Relaxed structures from a DFT study of the Σ35 (513)[11-2] symmetric tilt grain boundary in diamond-cubic Si

They can include metastable forms and reference structures, such as a clean host or a free molecule. Learned potentials proposed many of the starting structures, and made any amorphous part.

One form of the boundary (Si68), relaxed in r2SCAN:
68
Lattice="6.6678 0 0 -1.1113 6.5745 0 0 0 31.4826" pbc="T T T"
Si 4.716 1.312 0.075
Si 0.261 1.668 0.817
Si 0.259 6.17 0.993
Si 2.474 6.562 1.656
Si 3.59 4.508 1.962
Si 5.838 4.854 2.614
Si 0.264 2.791 2.904
Si 2.481 3.214 3.6
Si 3.584 1.123 3.703
Si 5.793 1.406 4.451
Si -0.8 5.978 4.679
Si 1.382 6.487 5.388
Si 2.473 4.441 5.644
Si 4.743 4.63 6.215
Si 5.161 2.284 6.518
Si 3.122 1.237 7.261
Si 1.937 3.235 7.598
Si -0.223 2.865 8.365
Si 5.257 4.872 8.52
Si 3.065 4.502 9.237
Si 3.121 0.042 9.327
Si -0.232 6.251 10.019
Si -0.241 1.688 10.369
Si 4.184 1.33 10.999
Si 3.065 3.387 11.289
Si 0.852 3.019 11.965
Si -0.255 5.092 12.104
Si 4.2 4.722 12.857
Si 4.179 0.202 13.068
Si 0.841 6.395 13.742
Si 0.853 1.888 14.02
Si 5.293 1.526 14.673
Si 4.194 3.594 14.935
Si 1.969 3.203 15.628
Si 0.84 5.263 15.816
Si 5.296 4.906 16.559
Si 5.298 0.404 16.734
Si 3.082 0.012 17.397
Si 1.967 2.066 17.703
Si -0.282 1.72 18.355
Si 5.293 3.783 18.645
Si 3.075 3.361 19.341
Si 1.973 5.452 19.444
Si -0.237 5.168 20.192
Si 6.356 0.597 20.42
Si 4.174 0.088 21.13
Si 3.083 2.134 21.386
Si 0.814 1.944 21.956
Si 0.395 4.29 22.259
Si 2.434 5.338 23.003
Si 3.619 3.339 23.34
Si 5.779 3.71 24.106
Si 0.3 1.703 24.261
Si 2.492 2.073 24.979
Si 2.436 6.532 25.068
Si 5.788 0.323 25.761
Si 5.797 4.887 26.111
Si 1.373 5.244 26.74
Si 2.492 3.187 27.031
Si 4.705 3.555 27.706
Si 5.811 1.482 27.845
Si 1.357 1.853 28.598
Si 1.378 6.373 28.809
Si 4.716 0.18 29.483
Si 4.703 4.687 29.761
Si 0.263 5.049 30.415
Si 1.362 2.98 30.677
Si 3.588 3.372 31.369

One form of the boundary (Si136), relaxed in r2SCAN:
136
Lattice="13.3356 0 0 -1.1113 6.5745 0 0 0 31.5035" pbc="T T T"
Si 11.119 1.891 0.095
Si 4.483 6.395 0.247
Si 11.07 6.376 0.323
Si 7.822 0.199 0.922
Si 1.073 0.179 0.998
Si 1.132 4.721 1.249
Si 7.773 4.683 1.151
Si 3.376 5.083 1.866
Si 9.967 5.061 1.944
Si 4.414 2.977 2.061
Si 11.134 3.028 2.163
Si 6.635 3.354 2.714
Si 0.024 3.402 2.865
Si 7.829 1.342 2.99
Si 1.073 1.296 3.073
Si 3.319 1.653 3.685
Si 10.034 1.714 3.764
Si 3.409 6.211 3.932
Si 9.946 6.211 4.021
Si 6.755 0.029 4.608
Si 12.173 6.563 4.703
Si 6.627 4.458 4.767
Si 0.041 4.546 4.942
Si 2.299 4.901 5.537
Si 8.809 4.826 5.559
Si 3.261 2.774 5.743
Si 10.123 2.88 5.807
Si 5.452 3.177 6.367
Si 6.753 1.254 6.632
Si 12.323 3.249 6.607
Si -0.043 1.088 6.789
Si 2.26 1.373 7.36
Si 8.666 2.339 7.542
Si 2.472 6.017 7.604
Si 8.113 4.647 7.829
Si 5.813 4.431 8.317
Si 4.691 6.49 8.303
Si 12.481 4.431 8.68
Si 11.358 6.49 8.694
Si 1.446 4.647 9.168
Si 9.14 6.017 9.393
Si 1.998 2.339 9.455
Si 8.927 1.373 9.637
Si 6.625 1.088 10.208
Si 0.085 1.254 10.365
Si 5.655 3.249 10.39
Si 12.12 3.177 10.63
Si 3.455 2.88 11.19
Si 9.929 2.774 11.254
Si 2.141 4.826 11.438
Si 8.967 4.901 11.46
Si 6.709 4.546 12.055
Si -0.04 4.458 12.23
Si 5.506 6.563 12.294
Si 0.087 0.029 12.389
Si 3.278 6.211 12.976
Si 10.077 6.211 13.065
Si 3.366 1.714 13.233
Si 9.987 1.653 13.312
Si 7.741 1.296 13.924
Si 1.161 1.342 14.007
Si 6.692 3.402 14.132
Si -0.033 3.354 14.282
Si 4.466 3.028 14.834
Si 11.082 2.977 14.936
Si 3.299 5.061 15.053
Si 10.044 5.083 15.131
Si 7.8 4.721 15.748
Si 1.105 4.683 15.846
Si 7.741 0.179 15.999
Si 1.155 0.199 16.075
Si 4.402 6.376 16.674
Si 11.151 6.395 16.75
Si 4.451 1.891 16.902
Si 11.092 1.854 17.001
Si 8.849 1.491 17.618
Si 2.258 1.513 17.695
Si 7.81 3.598 17.813
Si 1.09 3.547 17.915
Si 5.589 3.221 18.466
Si 12.2 3.173 18.617
Si 4.395 5.233 18.741
Si 11.151 5.278 18.825
Si 8.905 4.922 19.437
Si 2.191 4.861 19.515
Si 8.815 0.364 19.684
Si 2.278 0.363 19.773
Si 5.469 6.545 20.36
Si 0.051 0.011 20.455
Si 5.597 2.116 20.518
Si 12.183 2.028 20.693
Si 3.415 1.749 21.311
Si 9.925 1.674 21.289
Si 8.963 3.8 21.495
Si 2.101 3.695 21.558
Si 6.772 3.398 22.118
Si -0.098 3.326 22.359
Si 5.472 5.321 22.384
Si 12.267 5.487 22.541
Si 9.965 5.201 23.112
Si 3.558 4.235 23.293
Si 9.752 0.558 23.356
Si 4.111 1.927 23.581
Si 7.534 0.085 24.054
Si 6.411 2.144 24.068
Si 0.866 0.085 24.446
Si -0.257 2.144 24.432
Si 10.779 1.927 24.919
Si 3.084 0.558 25.145
Si 10.226 4.235 25.207
Si 3.297 5.201 25.388
Si 5.599 5.487 25.959
Si 6.569 3.326 26.142
Si 12.139 5.321 26.116
Si 0.105 3.398 26.382
Si 8.769 3.695 26.942
Si 2.295 3.8 27.005
Si 3.257 1.674 27.212
Si 10.083 1.749 27.19
Si 5.515 2.028 27.807
Si 6.719 0.011 28.046
Si 12.265 2.116 27.982
Si 12.137 6.545 28.141
Si 8.946 0.363 28.728
Si 2.148 0.364 28.817
Si 8.859 4.861 28.985
Si 2.237 4.922 29.064
Si 4.484 5.278 29.676
Si 11.063 5.233 29.759
Si 5.532 3.173 29.884
Si 12.257 3.221 30.034
Si 7.758 3.547 30.585
Si 1.142 3.598 30.687
Si 8.925 1.513 30.805
Si 2.181 1.491 30.882
Si 4.424 1.854 31.5

The cleaved cell (Si68, net moment 1.3 μB), relaxed in r2SCAN with forces of up to 0.21 eV/Å left:
68
Lattice="6.6678 0 0 -1.1113 6.5745 0 0 0 44.4826" pbc="T T F"
Si 2.042 4.048 7.028
Si 4.324 3.982 7.527
Si 1.09 5.974 7.908
Si 5.395 6.039 8.047
Si 5.252 1.758 8.296
Si 3.118 1.181 9.104
Si 1.942 3.277 9.282
Si -0.27 2.869 10.015
Si 5.29 4.975 10.21
Si 3.077 4.56 10.92
Si 3.108 0.067 11.191
Si -0.237 6.27 11.845
Si -0.238 1.755 12.091
Si 4.215 1.39 12.796
Si 3.104 3.459 13.009
Si 0.884 3.073 13.694
Si -0.239 5.136 13.916
Si 4.211 4.769 14.628
Si 4.207 0.256 14.858
Si 0.869 6.448 15.531
Si 0.881 1.945 15.766
Si 5.326 1.582 16.449
Si 4.21 3.643 16.706
Si 1.986 3.251 17.395
Si 0.864 5.314 17.599
Si 5.316 4.957 18.329
Si 5.324 0.458 18.509
Si 3.108 0.064 19.176
Si 1.984 2.116 19.473
Si -0.262 1.77 20.135
Si 5.309 3.833 20.417
Si 3.093 3.411 21.111
Si 1.994 5.504 21.222
Si -0.218 5.217 21.966
Si 6.375 0.645 22.199
Si 4.193 0.137 22.911
Si 3.101 2.184 23.158
Si 0.835 1.99 23.734
Si 0.413 4.337 24.034
Si 2.447 5.389 24.784
Si 3.634 3.39 25.113
Si 5.795 3.759 25.878
Si 0.313 1.751 26.038
Si 2.504 2.127 26.754
Si 3.558 0.01 26.852
Si 5.801 0.367 27.539
Si 5.814 4.932 27.884
Si 1.383 5.302 28.53
Si 2.503 3.242 28.805
Si 4.721 3.595 29.472
Si 5.826 1.523 29.624
Si 1.366 1.914 30.376
Si 1.383 6.432 30.605
Si 4.734 0.213 31.263
Si 4.721 4.717 31.526
Si 0.261 5.119 32.218
Si 1.371 3.049 32.451
Si 3.607 3.383 33.119
Si 4.736 1.331 33.35
Si 0.266 1.791 34.108
Si 0.213 6.238 34.294
Si 2.449 6.512 34.897
Si 3.632 4.499 35.192
Si 5.744 5.101 36.029
Si 0.247 2.793 36.287
Si 4.118 1.311 36.662
Si 2.592 3.101 36.756
Si 6.199 0.745 37.454

The cleaved cell (Si68, net moment 2 μB), relaxed in r2SCAN:
68
Lattice="6.6678 0 0 -1.1113 6.5745 0 0 0 44.4826" pbc="T T F"
Si 2.339 2.432 7.034
Si 5.402 4.784 7.73
Si 0.255 2.99 7.823
Si 3.058 4.479 8.202
Si 2.993 0.213 8.452
Si -0.227 6.182 9.293
Si 6.361 1.616 9.585
Si 4.124 1.344 10.192
Si 3.076 3.476 10.384
Si 0.874 3.012 11.122
Si -0.253 5.065 11.365
Si 4.184 4.737 12.044
Si 4.167 0.224 12.267
Si 0.849 6.388 12.975
Si 0.872 1.892 13.203
Si 5.3 1.546 13.858
Si 4.185 3.607 14.125
Si 1.97 3.204 14.829
Si 0.844 5.262 15.039
Si 5.291 4.916 15.754
Si 5.303 0.421 15.924
Si 3.092 0.019 16.606
Si 1.966 2.069 16.905
Si -0.283 1.729 17.556
Si 5.288 3.792 17.842
Si 3.075 3.367 18.542
Si 1.978 5.461 18.652
Si -0.237 5.177 19.39
Si 6.355 0.605 19.622
Si 4.176 0.094 20.339
Si 3.082 2.14 20.587
Si 0.815 1.95 21.159
Si 0.393 4.297 21.459
Si 2.43 5.345 22.21
Si 3.615 3.346 22.542
Si 5.776 3.719 23.305
Si 0.295 1.712 23.464
Si 2.487 2.082 24.183
Si 2.431 6.541 24.276
Si 5.783 0.33 24.965
Si 5.794 4.894 25.311
Si 1.366 5.254 25.948
Si 2.486 3.197 26.235
Si 4.702 3.562 26.905
Si 5.806 1.489 27.05
Si 1.35 1.865 27.806
Si 1.371 6.383 28.019
Si 4.711 0.185 28.69
Si 4.7 4.692 28.96
Si 0.254 5.062 29.627
Si 1.355 2.992 29.885
Si 3.586 3.373 30.564
Si 4.71 1.312 30.767
Si 0.251 1.686 31.512
Si 0.251 6.188 31.69
Si 2.472 6.556 32.351
Si 3.589 4.501 32.638
Si 5.824 4.881 33.32
Si 0.246 2.811 33.603
Si 2.483 3.202 34.27
Si 3.569 1.081 34.425
Si 5.75 1.498 35.197
Si -0.817 6.076 35.38
Si 1.342 6.499 36.168
Si 2.449 4.285 36.418
Si 4.718 4.412 36.55
Si 5.178 2.347 37.328
Si 2.819 2.006 37.449
